Relaxed surfaces of Fr3ScF6 (Fm-3m)

Miller indices refer to the conventional cell with roughly a = 9.8 Å. A slab's termination, or an adsorbate's site, needn't be the most stable one. Unless it was free, the lattice is the bulk crystal's, which may come from another functional.

A (111) slab (36 F, 18 Fr and 6 Sc atoms), relaxed in r2SCAN with the first 26 atoms held:
60
Lattice="6.9204 0 0 0 11.9864 0 0 0 33.6514" pbc="T T F"
Fr 0 0 12.588
Fr 3.46 5.993 12.588
Fr 0 3.995 14
Fr 3.46 9.989 14
Fr 3.46 1.998 15.413
Fr 0 7.991 15.413
F 0 1.648 15.66
F 2.033 5.169 15.66
F 4.888 5.169 15.66
F 3.46 7.642 15.66
F 1.428 11.162 15.66
F 5.493 11.162 15.66
Sc 0 0 16.826
Sc 3.46 5.993 16.826
F 1.428 0.824 17.991
F 5.493 0.824 17.991
F 3.46 4.345 17.991
F 2.033 6.817 17.991
F 4.888 6.817 17.991
F 0 10.338 17.991
Fr 0 3.995 18.238
Fr 3.46 9.989 18.238
Fr 3.46 1.998 19.651
Fr 0 7.991 19.651
Fr 0 0 21.064
Fr 3.46 5.993 21.064
Fr 0 0.086 8.443
F 3.46 3.001 9.435
F 0 9.559 9.776
Fr 0 4.384 9.959
Fr 3.46 9.585 10.001
F 1.486 7.06 10.244
F 5.435 7.06 10.244
F 2.021 0.625 10.308
F 4.899 0.625 10.308
Sc 3.46 1.896 11.06
Sc 0 8.054 11.156
F 2.016 3.065 11.923
F 4.904 3.065 11.923
F 1.404 9.07 12.213
F 5.517 9.07 12.213
F 0 6.594 12.588
F 3.46 0.731 12.749
F 3.46 11.255 20.903
F 0 5.392 21.063
F 1.404 2.916 21.439
F 5.517 2.916 21.439
F 2.016 8.921 21.728
F 4.904 8.921 21.728
Sc 0 3.932 22.496
Sc 3.46 10.09 22.592
F 2.021 11.362 23.343
F 4.899 11.362 23.343
F 1.486 4.927 23.408
F 5.435 4.927 23.408
Fr 3.46 2.401 23.65
Fr 0 7.602 23.692
F 0 2.427 23.875
F 3.46 8.985 24.217
Fr 0 11.901 25.208

A (111) slab (18 F, 9 Fr and 3 Sc atoms), relaxed in r2SCAN with the first 12 atoms held:
30
Lattice="6.9204 0 0 -3.4602 5.9932 0 0 0 32.2388" pbc="T T F"
Fr 0 0 12.588
Fr 0 3.995 14
F 2.033 1.174 14.247
F 4.888 1.174 14.247
F 3.46 3.646 14.247
Sc 3.46 1.998 15.413
F 3.46 0.349 16.579
F 2.033 2.822 16.579
F 4.888 2.822 16.579
Fr 0 0 16.826
Fr 0 3.995 18.238
Fr 3.46 1.998 19.651
Fr 0 0 8.513
F -1.481 3.14 8.838
F 1.481 3.14 8.838
F 0 5.706 8.838
Sc 0 3.995 9.861
Fr 3.46 1.998 10.766
F 0 2.396 11.151
F -1.386 4.795 11.151
F 1.386 4.795 11.151
F 0 1.678 20.314
F -2.007 5.154 20.314
F 2.007 5.154 20.314
Sc 0 0 21.43
Fr 0 3.995 22.212
F 1.465 0.846 22.596
F 5.455 0.846 22.596
F 3.46 4.301 22.596
Fr 3.46 1.998 24.19

A (110) slab (18 F, 9 Fr and 3 Sc atoms), relaxed in r2SCAN with the first 10 atoms held:
30
Lattice="6.9204 0 0 0 9.7869 0 0 0 26.4756" pbc="T T F"
F 1.428 4.893 11.81
F 5.493 4.893 11.81
Fr 0 0 13.238
Fr 3.46 2.447 13.238
F 0 2.875 13.238
Sc 0 4.893 13.238
F 0 6.912 13.238
Fr 3.46 7.34 13.238
F 1.428 4.893 14.665
F 5.493 4.893 14.665
F 1.87 0 8.63
F 5.05 0 8.63
Fr 3.46 4.893 9.706
Sc 3.46 0 9.826
Fr 0 2.051 9.9
Fr 0 7.736 9.9
F 3.46 2.04 9.979
F 3.46 7.747 9.979
F 2.066 0 11.332
F 4.855 0 11.332
F 2.066 0 15.144
F 4.855 0 15.144
F 3.46 2.04 16.496
F 3.46 7.747 16.496
Sc 3.46 0 16.649
Fr 0 2.051 16.576
Fr 0 7.736 16.576
Fr 3.46 4.893 16.769
F 1.87 0 17.845
F 5.05 0 17.845

A (331) slab (30 F, 15 Fr and 5 Sc atoms), relaxed in r2SCAN with the first 19 atoms held:
50
Lattice="6.9204 0 0 3.4602 15.0826 0 0 0 28.4601" pbc="T T F"
F 6.92 4.385 12.448
Fr 3.46 3.969 12.546
F 4.888 11.58 12.841
F 8.953 11.58 12.841
Fr 6.92 1.588 13.107
F 5.493 6.678 13.374
F 8.348 6.678 13.374
Fr 6.92 14.289 13.669
F 3.46 13.872 13.767
Sc 3.46 11.907 14.23
F 3.46 9.942 14.693
Fr 6.92 9.526 14.791
F 2.033 2.054 15.086
F 4.888 2.054 15.086
Fr 3.46 7.144 15.353
F 4.888 12.235 15.62
F 8.953 12.235 15.62
Fr 6.92 4.763 15.914
F 3.46 4.347 16.012
F 1.849 0.808 8.727
F 5.071 0.808 8.727
Fr 6.92 3.268 9.269
Sc 3.46 0.819 9.895
F 3.46 2.813 9.966
F 6.92 13.849 10.032
Fr 3.46 14.026 10.024
F 1.487 6.023 10.658
F 5.433 6.023 10.658
Fr 6.92 11.12 10.745
Fr 3.46 8.111 11.397
F 2.108 0.76 11.471
F 4.813 0.76 11.471
F 6.92 8.371 11.663
Sc 6.92 6.348 11.934
Fr 6.92 0.124 16.51
Sc 3.46 2.386 16.471
F 3.46 0.391 16.92
F 5.522 7.437 17.314
F 8.318 7.437 17.314
Fr 6.92 12.633 17.59
F 1.973 2.72 17.861
F 4.948 2.72 17.861
F 6.92 9.785 18.122
Fr 3.46 9.796 18.153
Sc 6.92 7.841 18.756
Fr 3.46 5.825 19.052
F 6.92 5.814 19.165
Fr 6.92 3.123 19.824
F 5.334 8.141 19.919
F 8.507 8.141 19.919

A (100) slab (18 F, 9 Fr and 3 Sc atoms), relaxed in r2SCAN with the first 14 atoms held:
30
Lattice="6.9204 0 0 0 6.9204 0 0 0 31.3803" pbc="T T F"
F 0 0 12.816
Fr 3.46 0 13.243
Fr 0 3.46 13.243
F 3.46 3.46 13.671
Fr 0 0 15.69
F 2.033 2.033 15.69
F 4.888 2.033 15.69
Sc 3.46 3.46 15.69
F 2.033 4.888 15.69
F 4.888 4.888 15.69
F 3.46 3.46 17.709
Fr 3.46 0 18.137
Fr 0 3.46 18.137
F 0 0 18.565
F 0 0 8.817
Fr 3.46 0 8.917
Sc 0 0 10.795
Fr 3.46 3.46 10.773
F 1.507 1.373 10.886
F 5.414 1.373 10.886
F 1.507 5.548 10.886
F 5.414 5.548 10.886
F 1.507 1.373 20.495
F 5.414 1.373 20.495
F 1.507 5.548 20.495
F 5.414 5.548 20.495
Sc 0 0 20.585
Fr 3.46 3.46 20.607
Fr 3.46 0 22.463
F 0 0 22.564
